Relaxed structures from a DFT study of Mg on Ga's site at the threading mixed (a+c) dislocation in GaN (P63mc)

They can include metastable forms and reference structures, such as a clean host or a free molecule. Learned potentials proposed many of the starting structures, and made any amorphous part.

The defect in the dipole's cell (Ga335MgN336, net moment 1 μB), relaxed in r2SCAN:
672
Lattice="19.2073 -19.3712 2.4399 18.9034 19.3712 -3.2153 0 0 10.3674" pbc="T T T"
N 21.713 9.215 -1.771
N 16.962 11.994 -1.841
N 23.341 11.995 -1.787
N 20.176 11.984 -1.743
N 15.49 14.847 -1.749
N 18.74 14.767 -1.63
N 21.93 14.762 -1.622
Ga 28.041 7.451 -1.512
Ga 13.682 10.164 -1.542
Ga 15.298 7.289 -1.374
Ga 26.452 10.164 -1.372
N 20.636 17.535 -1.412
N 17.46 17.571 -1.411
Ga 16.898 10.117 -1.26
Ga 15.351 12.95 -1.283
Ga 24.912 7.426 -1.204
Ga 23.302 10.159 -1.176
Ga 24.942 12.916 -1.181
Ga 26.617 4.721 -1.134
Ga 18.549 7.349 -1.135
Ga 21.758 7.388 -1.084
Ga 20.119 10.132 -1.138
Ga 18.582 12.897 -1.106
Ga 21.781 12.906 -1.078
Ga 17.166 15.698 -0.969
Ga 20.334 4.612 -0.916
Ga 23.507 4.65 -0.944
Ga 20.371 15.672 -0.918
Ga 28.589 2.097 -0.807
Ga 25.45 1.921 -0.71
Ga 19.09 18.451 -0.692
Ga 35.345 0.978 -0.611
Ga 32.211 1.267 -0.611
Ga 19.138 1.823 -0.63
Ga 22.296 1.867 -0.643
Ga 30.316 -0.491 -0.506
Ga 27.329 -0.781 -0.369
N 32.569 4.785 -0.377
Ga 24.205 -0.886 -0.348
N 7.082 4.641 -0.276
Ga 12.85 0.537 -0.126
Ga 34.171 3.788 -0.112
N 10.356 4.575 -0.107
N 8.864 7.397 -0.06
Ga 9.884 0.841 0.034
Ga 6.736 0.912 0.046
Ga 29.336 -3.426 0.118
Ga 3.573 0.919 0.061
N 10.53 10.209 0.105
N 12.122 7.321 0.228
N 31.367 -4.307 0.293
Ga 16.788 -3.8 0.311
Ga 5.446 3.696 0.269
Ga 8.656 3.664 0.336
N 29.553 4.803 0.26
N 13.723 4.404 0.411
N 27.98 7.473 0.428
N 13.735 10.159 0.434
Ga 7.211 6.47 0.456
Ga 11.929 3.574 0.562
Ga 10.429 6.412 0.646
N 15.333 7.275 0.599
N 26.407 10.185 0.572
N 12.202 -4.772 0.723
Ga 31.188 4.085 0.709
N 24.891 7.42 0.742
N 16.924 10.118 0.707
N 15.395 12.964 0.69
Ga 15.397 -6.588 0.829
Ga 31.301 -6.272 0.751
N 26.591 4.694 0.807
N 18.568 7.328 0.828
N 20.119 10.134 0.819
N 23.28 10.168 0.775
N 24.898 12.947 0.768
N 10.643 -7.436 0.882
N 17.128 4.501 0.927
Ga 29.606 6.609 0.879
N 21.76 7.375 0.87
Ga 12.085 9.2 0.878
N 18.585 12.916 0.855
N 21.757 12.928 0.876
N 33.486 -1.654 1.038
N 20.361 4.58 1.044
N 23.519 4.625 1.007
Ga 13.676 6.285 1.026
N 17.171 15.729 0.996
N 20.342 15.705 1.038
N 28.644 2.017 1.143
Ga 28.019 9.276 1.058
Ga 13.737 12.006 1.108
N 7.552 -7.386 1.236
Ga 13.844 -4.062 1.182
N 25.486 1.883 1.248
Ga 15.288 9.16 1.204
Ga 12.276 -6.584 1.332
N 9.227 -4.666 1.267
Ga 33.116 -3.529 1.295
N 35.362 1.027 1.348
N 32.242 1.345 1.327
N 16.009 1.636 1.349
N 19.165 1.779 1.329
N 22.328 1.834 1.314
Ga 26.502 6.537 1.309
Ga 24.881 9.251 1.341
N 19.053 18.494 1.263
N 30.297 -0.507 1.417
Ga 28.192 3.844 1.398
Ga 16.956 6.394 1.409
Ga 18.517 9.195 1.415
Ga 16.952 11.972 1.378
Ga 23.346 11.992 1.447
Ga 10.693 -9.239 1.497
N 6.164 -4.607 1.501
Ga 20.191 6.449 1.55
Ga 23.371 6.481 1.517
Ga 21.72 9.224 1.46
Ga 20.168 11.974 1.484
Ga 15.524 14.792 1.457
N 11.202 -1.986 1.563
N 21.074 -0.966 1.648
N 24.231 -0.922 1.606
N 27.351 -0.828 1.576
Ga 15.601 3.509 1.585
Ga 18.732 14.742 1.591
Ga 21.917 14.746 1.607
N 8.061 -1.85 1.687
N 14.762 -1.367 1.701
N 17.899 -1.059 1.716
Ga 18.809 3.65 1.741
Ga 25.133 3.739 1.672
Ga 9.165 -6.504 1.779
Ga 10.831 -3.823 1.848
N 4.9 -1.832 1.769
Ga 35.145 -0.856 1.771
N 12.832 0.568 1.803
Ga 21.995 3.698 1.762
N 34.144 3.868 1.821
Ga 17.445 17.538 1.814
Ga 20.613 17.513 1.814
N 23.017 -3.712 1.921
N 26.208 -3.671 1.937
Ga 32.111 -0.577 1.892
N 19.866 -3.751 2.008
N 29.388 -3.495 2.011
N 3.598 0.942 2.016
N 6.76 0.939 2
N 9.898 0.882 1.986
Ga 23.964 0.952 2.027
Ga 27.146 1.052 1.967
Ga 30.361 1.49 2.017
N 23.072 -14.725 2.128
N 24.814 -6.462 2.149
Ga 7.77 -3.708 2.137
Ga 17.667 0.829 2.098
Ga 20.802 0.91 2.067
Ga 33.854 2.015 2.135
N 19.903 -14.72 2.197
N 21.62 -6.489 2.176
N 16.767 -3.883 2.248
Ga 14.654 0.576 2.247
N 5.471 3.719 2.226
N 21.631 -11.981 2.27
N 24.829 -11.969 2.252
N 23.269 -9.227 2.253
N 26.489 -9.198 2.313
N 28.063 -6.402 2.297
Ga 4.637 -3.691 2.263
Ga 25.869 -1.787 2.34
Ga 29.03 -1.626 2.301
N 8.687 3.698 2.298
N 16.786 -14.655 2.389
N 18.476 -11.968 2.432
N 20.093 -9.248 2.354
N 18.472 -6.54 2.365
Ga 19.55 -1.885 2.428
Ga 22.708 -1.84 2.362
Ga 12.879 -1.402 2.405
Ga 9.708 -1.004 2.387
N 7.232 6.486 2.416
Ga 19.614 -18.451 2.54
Ga 16.389 -2.037 2.527
Ga 3.353 -0.924 2.501
Ga 6.524 -0.931 2.457
N 11.962 3.596 2.52
N 31.063 3.76 2.523
N 16.937 -9.257 2.616
Ga 24.65 -4.585 2.636
N 10.465 6.429 2.612
Ga 21.479 -15.684 2.731
N 31.383 -6.317 2.746
Ga 21.482 -4.624 2.674
Ga 27.906 -4.497 2.722
Ga 11.565 1.699 2.717
Ga 2.049 1.847 2.744
Ga 8.387 1.817 2.73
Ga 5.216 1.85 2.718
Ga 18.341 -15.674 2.846
N 15.336 -11.935 2.752
Ga 23.236 -7.372 2.83
N 15.339 -6.56 2.767
Ga 18.384 -4.685 2.85
N 29.544 6.542 2.817
Ga 20.064 -12.918 2.944
Ga 23.225 -12.907 2.854
Ga 21.697 -10.154 2.934
Ga 24.876 -10.124 2.906
Ga 20.087 -7.411 2.942
Ga 26.444 -7.325 2.881
Ga 7.1 4.613 2.946
Ga 32.672 4.684 2.87
N 12.121 9.194 2.851
Ga 28.086 -10.112 3.035
N 13.787 -9.239 3.009
N 13.726 -3.779 3
N 13.737 6.294 3.004
N 27.97 9.245 2.999
Ga 18.552 -10.163 3.116
Ga 29.684 -7.273 3.145
Ga 10.361 4.53 3.105
N 13.741 12.047 3.072
Ga 16.94 -12.884 3.18
N 12.204 -11.893 3.198
Ga 16.967 -7.441 3.23
Ga 8.849 7.376 3.156
N 15.317 9.163 3.175
N 12.214 -6.527 3.271
Ga 15.316 -4.722 3.324
N 33.193 -3.535 3.268
N 28.095 3.745 3.337
N 26.447 6.49 3.253
N 24.853 9.233 3.288
Ga 10.485 10.183 3.318
N 16.967 11.991 3.344
Ga 15.413 -10.143 3.446
N 10.637 -9.206 3.438
N 16.982 6.375 3.375
Ga 12.081 7.295 3.438
N 18.53 9.192 3.376
N 21.714 9.214 3.413
N 20.179 11.982 3.441
N 23.343 11.995 3.397
N 15.517 14.84 3.43
N 15.54 3.518 3.523
Ga 29.697 4.748 3.505
N 20.182 6.425 3.507
N 23.338 6.448 3.467
Ga 13.831 -12.8 3.594
Ga 31.634 -4.589 3.579
N 25.068 3.682 3.618
Ga 13.761 4.416 3.648
N 18.75 14.766 3.553
N 21.934 14.761 3.562
Ga 13.839 -7.445 3.667
N 9.106 -6.463 3.722
N 35.117 -0.818 3.726
N 18.768 3.619 3.699
N 21.946 3.655 3.716
Ga 28.041 7.45 3.672
Ga 13.689 10.149 3.659
N 10.736 -3.739 3.784
N 32.092 -0.58 3.83
Ga 15.301 7.284 3.813
Ga 26.452 10.163 3.812
N 20.639 17.535 3.771
N 17.464 17.571 3.774
Ga 12.266 -10.106 3.867
N 27.085 0.981 3.927
Ga 16.901 10.113 3.927
Ga 15.354 12.938 3.911
Ga 12.351 -4.728 3.969
N 17.619 0.787 4.048
N 20.749 0.86 4.02
N 23.903 0.898 3.983
N 30.293 1.352 3.955
Ga 26.618 4.718 4.05
Ga 18.55 7.347 4.049
Ga 24.913 7.426 3.98
Ga 20.12 10.131 4.046
Ga 23.303 10.158 4.008
Ga 24.943 12.916 4.003
Ga 10.709 -7.416 4.126
N 7.704 -3.659 4.083
N 33.844 2.09 4.084
Ga 17.085 4.552 4.141
Ga 21.759 7.387 4.1
Ga 18.586 12.895 4.081
Ga 21.782 12.906 4.107
N 4.588 -3.652 4.214
N 14.616 0.548 4.18
Ga 23.509 4.648 4.239
Ga 17.19 15.698 4.232
N 22.657 -1.892 4.316
N 25.823 -1.846 4.294
N 28.972 -1.762 4.258
Ga 33.479 -1.729 4.266
N 12.825 -1.327 4.34
N 9.649 -0.952 4.347
Ga 20.335 4.612 4.269
Ga 20.377 15.671 4.268
N 19.499 -1.94 4.383
N 6.467 -0.884 4.413
Ga 28.592 2.089 4.378
N 19.635 -18.422 4.496
Ga 7.579 -7.386 4.477
Ga 9.257 -4.691 4.511
N 16.386 -2.116 4.478
N 3.304 -0.882 4.455
Ga 22.298 1.866 4.54
Ga 25.454 1.915 4.474
Ga 19.095 18.453 4.494
N 21.432 -4.666 4.625
N 24.624 -4.623 4.593
Ga 35.342 0.975 4.57
Ga 32.205 1.258 4.572
Ga 15.986 1.712 4.572
Ga 19.139 1.822 4.554
N 21.496 -15.661 4.685
Ga 6.159 -4.623 4.736
N 27.902 -4.554 4.694
Ga 30.314 -0.519 4.677
N 11.502 1.783 4.674
N 2.002 1.888 4.697
N 5.172 1.89 4.673
N 8.348 1.865 4.686
N 18.345 -15.643 4.795
N 23.233 -12.892 4.808
N 23.214 -7.39 4.784
N 26.443 -7.346 4.844
N 18.307 -4.743 4.794
Ga 11.15 -2.073 4.797
Ga 24.211 -0.888 4.836
Ga 27.349 -0.807 4.807
N 32.568 4.784 4.806
N 20.056 -12.903 4.893
N 21.681 -10.153 4.885
N 24.879 -10.124 4.864
N 20.041 -7.432 4.89
Ga 8.03 -1.883 4.914
Ga 14.734 -1.285 4.939
Ga 17.88 -0.997 4.938
Ga 21.052 -0.927 4.875
N 7.081 4.638 4.908
N 28.107 -10.119 5
Ga 4.873 -1.854 4.997
N 16.91 -12.861 5.121
N 18.516 -10.163 5.06
N 29.715 -7.304 5.112
Ga 22.998 -3.679 5.148
Ga 12.85 0.537 5.058
Ga 34.169 3.785 5.07
N 10.356 4.573 5.077
N 8.859 7.388 5.123
N 16.898 -7.472 5.173
Ga 19.854 -3.712 5.241
Ga 26.196 -3.634 5.155
Ga 9.884 0.84 5.218
Ga 3.572 0.919 5.245
Ga 6.736 0.912 5.229
Ga 18.099 -17.506 5.256
N 15.198 -4.813 5.262
N 10.512 10.184 5.289
Ga 19.955 -14.756 5.432
Ga 23.107 -14.752 5.357
N 15.357 -10.161 5.387
Ga 21.62 -6.463 5.408
Ga 24.796 -6.433 5.376
N 31.317 -4.431 5.428
Ga 29.449 -3.549 5.365
N 29.552 4.803 5.444
N 12.121 7.317 5.412
N 13.763 -12.844 5.534
Ga 21.661 -11.992 5.503
Ga 24.838 -11.978 5.477
Ga 23.274 -9.217 5.483
Ga 26.472 -9.193 5.534
Ga 28.022 -6.384 5.514
Ga 16.789 -3.8 5.495
Ga 5.446 3.695 5.452
Ga 8.656 3.663 5.519
Ga 16.86 -14.707 5.63
Ga 20.119 -9.24 5.591
N 13.765 -7.48 5.607
Ga 18.493 -6.511 5.606
N 13.725 4.402 5.596
Ga 7.209 6.466 5.64
N 27.979 7.473 5.612
N 13.731 10.163 5.627
Ga 18.527 -11.987 5.672
Ga 11.93 3.573 5.746
N 12.203 -10.136 5.806
Ga 10.428 6.411 5.829
N 15.333 7.277 5.785
N 26.406 10.185 5.756
Ga 16.984 -9.268 5.858
N 12.202 -4.772 5.907
Ga 31.188 4.088 5.893
N 24.89 7.421 5.926
N 16.921 10.121 5.891
N 15.375 12.968 5.873
Ga 15.401 -11.973 5.993
Ga 15.397 -6.588 6.013
Ga 31.277 -6.361 5.984
N 26.591 4.694 5.991
N 18.567 7.33 6.012
N 20.118 10.134 6.003
N 23.28 10.168 5.958
N 18.578 12.915 6.039
N 24.897 12.947 5.952
N 10.643 -7.436 6.065
N 17.128 4.502 6.112
Ga 29.606 6.609 6.063
N 21.759 7.376 6.054
Ga 12.082 9.2 6.059
N 21.754 12.928 6.06
N 33.496 -1.652 6.227
N 20.36 4.581 6.228
N 23.519 4.625 6.19
Ga 13.676 6.286 6.21
Ga 28.019 9.276 6.241
N 17.156 15.725 6.188
N 20.337 15.704 6.223
Ga 13.844 -9.27 6.252
N 28.644 2.016 6.328
Ga 13.673 12.059 6.271
Ga 12.272 -11.932 6.441
N 7.553 -7.387 6.42
Ga 13.845 -4.062 6.366
N 25.485 1.883 6.431
Ga 15.28 9.169 6.386
N 19.052 18.494 6.447
Ga 12.276 -6.584 6.515
N 9.227 -4.666 6.451
N 35.364 1.033 6.529
N 32.24 1.339 6.511
N 16.009 1.637 6.533
N 19.165 1.779 6.513
N 22.327 1.835 6.497
Ga 26.501 6.537 6.493
Ga 24.88 9.251 6.525
Ga 33.229 -3.518 6.573
N 30.29 -0.522 6.602
Ga 28.192 3.844 6.58
Ga 16.954 6.396 6.592
Ga 18.513 9.198 6.598
Ga 21.719 9.225 6.643
Ga 16.933 11.981 6.557
Ga 23.344 11.992 6.631
Ga 15.461 14.804 6.646
Ga 10.693 -9.239 6.68
N 6.165 -4.607 6.684
N 11.202 -1.985 6.747
Ga 20.19 6.45 6.733
Ga 23.371 6.481 6.7
Ga 20.162 11.975 6.667
N 21.073 -0.965 6.831
N 24.227 -0.921 6.79
N 27.342 -0.828 6.754
Ga 15.598 3.51 6.766
Ga 18.72 14.742 6.776
Ga 21.913 14.746 6.791
N 8.061 -1.85 6.871
N 14.762 -1.366 6.885
N 17.898 -1.058 6.899
Ga 18.808 3.651 6.924
Ga 21.994 3.699 6.945
Ga 25.132 3.74 6.855
Ga 9.166 -6.504 6.963
Ga 10.832 -3.823 7.032
N 4.902 -1.832 6.953
Ga 35.159 -0.844 6.964
N 12.832 0.569 6.987
N 34.143 3.868 7.004
Ga 17.439 17.536 6.996
Ga 20.611 17.513 6.998
N 23.011 -3.711 7.104
N 26.191 -3.669 7.113
Ga 32.107 -0.577 7.082
Ga 27.142 1.051 7.145
N 18.051 -17.457 7.21
N 19.864 -3.751 7.192
N 3.598 0.943 7.2
N 6.76 0.94 7.184
N 9.899 0.882 7.17
Ga 23.962 0.953 7.21
Ga 30.357 1.483 7.198
N 23.071 -14.726 7.312
N 24.809 -6.463 7.334
Ga 7.771 -3.708 7.321
N 29.383 -3.502 7.279
Ga 17.666 0.829 7.282
Ga 20.801 0.91 7.25
Ga 33.853 2.015 7.319
N 19.902 -14.721 7.381
N 24.828 -11.971 7.435
N 23.267 -9.228 7.437
N 21.618 -6.49 7.36
N 16.766 -3.883 7.431
Ga 4.639 -3.691 7.447
Ga 14.654 0.576 7.431
N 5.472 3.72 7.41
N 21.63 -11.982 7.453
N 20.092 -9.249 7.538
N 26.484 -9.202 7.496
N 18.471 -6.54 7.549
N 28.05 -6.405 7.477
Ga 22.704 -1.84 7.545
Ga 25.861 -1.787 7.519
Ga 29 -1.637 7.477
N 8.687 3.7 7.482
N 16.784 -14.657 7.573
N 18.475 -11.969 7.616
Ga 19.548 -1.885 7.612
Ga 12.879 -1.401 7.588
Ga 9.708 -1.003 7.571
Ga 6.525 -0.93 7.641
N 7.234 6.489 7.6
Ga 19.614 -18.451 7.724
Ga 16.389 -2.037 7.711
Ga 3.355 -0.923 7.685
N 11.961 3.597 7.704
N 31.065 3.764 7.706
N 16.936 -9.257 7.8
Ga 24.64 -4.586 7.816
N 10.465 6.432 7.796
Ga 21.478 -15.684 7.915
N 15.335 -11.936 7.935
N 31.328 -6.375 7.918
Ga 21.478 -4.625 7.857
Ga 27.863 -4.491 7.894
Ga 11.564 1.7 7.9
Ga 2.05 1.848 7.928
Ga 8.387 1.818 7.913
Ga 5.216 1.851 7.902
Ga 18.339 -15.676 8.029
Ga 23.223 -12.908 8.038
Ga 23.233 -7.374 8.013
N 15.338 -6.56 7.951
Ga 18.382 -4.685 8.033
N 29.545 6.543 8.001
N 12.118 9.2 8.034
Ga 20.063 -12.919 8.127
Ga 21.695 -10.155 8.117
Ga 24.873 -10.126 8.09
Ga 20.086 -7.412 8.126
Ga 26.44 -7.327 8.063
Ga 7.101 4.615 8.13
Ga 32.673 4.685 8.054
Ga 28.078 -10.122 8.221
N 13.786 -9.24 8.192
N 13.725 -3.779 8.184
N 13.735 6.298 8.188
N 27.97 9.245 8.182
Ga 18.551 -10.163 8.3
Ga 29.684 -7.293 8.327
Ga 10.361 4.533 8.289
Ga 8.852 7.383 8.341
N 13.726 12.071 8.257
Ga 16.939 -12.885 8.363
N 12.204 -11.893 8.381
Ga 16.966 -7.441 8.414
Mg 31.182 -4.336 8.374
N 26.446 6.492 8.436
N 15.312 9.171 8.358
N 12.214 -6.527 8.455
Ga 15.315 -4.722 8.508
N 33.152 -3.506 8.516
N 28.095 3.749 8.519
N 24.852 9.234 8.471
Ga 10.492 10.203 8.501
Ga 15.413 -10.143 8.629
N 10.636 -9.206 8.621
N 16.98 6.378 8.558
Ga 12.08 7.3 8.621
N 18.528 9.194 8.56
N 15.538 3.52 8.706
Ga 29.698 4.749 8.688
N 20.181 6.426 8.69
N 23.337 6.449 8.651
Ga 13.831 -12.801 8.778
N 25.067 3.685 8.802
Ga 13.759 4.418 8.83
Ga 13.839 -7.445 8.851
N 9.105 -6.463 8.906
N 35.122 -0.804 8.912
N 18.766 3.62 8.883
N 21.945 3.656 8.899
N 10.736 -3.739 8.967
N 32.092 -0.565 9.015
Ga 12.266 -10.106 9.051
N 27.08 0.99 9.107
N 30.292 1.367 9.136
Ga 12.35 -4.728 9.153
N 17.618 0.788 9.232
N 20.748 0.86 9.204
N 23.901 0.9 9.166
Ga 10.709 -7.416 9.31
N 7.703 -3.659 9.267
N 33.849 2.096 9.267
Ga 17.083 4.554 9.324
N 4.586 -3.652 9.398
N 28.956 -1.711 9.442
Ga 33.477 -1.732 9.437
N 14.616 0.548 9.364
N 22.654 -1.891 9.5
N 25.819 -1.841 9.477
N 12.824 -1.327 9.524
N 9.648 -0.951 9.531
N 19.497 -1.94 9.566
N 3.303 -0.882 9.639
N 6.467 -0.883 9.597
N 19.636 -18.42 9.68
Ga 7.578 -7.386 9.661
Ga 9.257 -4.691 9.695
N 16.386 -2.115 9.662
N 21.429 -4.666 9.809
N 24.616 -4.622 9.776
Ga 15.985 1.713 9.755
N 21.497 -15.66 9.868
Ga 6.158 -4.623 9.92
N 27.874 -4.548 9.864
N 11.501 1.783 9.858
N 2.002 1.888 9.881
N 5.172 1.891 9.857
N 8.348 1.866 9.87
N 18.345 -15.641 9.978
N 23.233 -12.891 9.992
N 24.881 -10.122 10.048
N 23.214 -7.389 9.968
N 26.447 -7.34 10.029
N 18.306 -4.743 9.978
Ga 11.15 -2.073 9.98
N 20.056 -12.902 10.077
N 21.682 -10.152 10.068
N 20.041 -7.432 10.073
Ga 8.03 -1.883 10.098
Ga 14.733 -1.284 10.122
Ga 17.879 -0.996 10.121
Ga 21.05 -0.926 10.059
N 18.516 -10.163 10.244
N 28.111 -10.109 10.189
Ga 4.873 -1.854 10.181
N 16.91 -12.861 10.305
N 29.726 -7.272 10.314
Ga 22.993 -3.678 10.333
Ga 26.176 -3.628 10.346
Ga 18.1 -17.503 10.441
N 16.898 -7.472 10.357
N 15.198 -4.813 10.445
Ga 19.853 -3.711 10.425
Ga 23.108 -14.751 10.541
Ga 19.956 -14.755 10.616
N 15.357 -10.16 10.57
Ga 21.619 -6.463 10.592
Ga 24.797 -6.433 10.559
N 13.763 -12.843 10.718
Ga 21.661 -11.991 10.687
Ga 24.839 -11.976 10.661
Ga 23.274 -9.216 10.667
Ga 26.474 -9.188 10.718
Ga 28.024 -6.37 10.696
Ga 16.859 -14.707 10.814
Ga 20.119 -9.24 10.775
N 13.765 -7.48 10.791
Ga 18.493 -6.511 10.79
Ga 18.527 -11.987 10.855
N 12.203 -10.135 10.99
Ga 16.984 -9.268 11.041
Ga 15.401 -11.972 11.177
Ga 13.844 -9.269 11.436
Ga 12.273 -11.931 11.624
N 18.053 -17.454 12.394
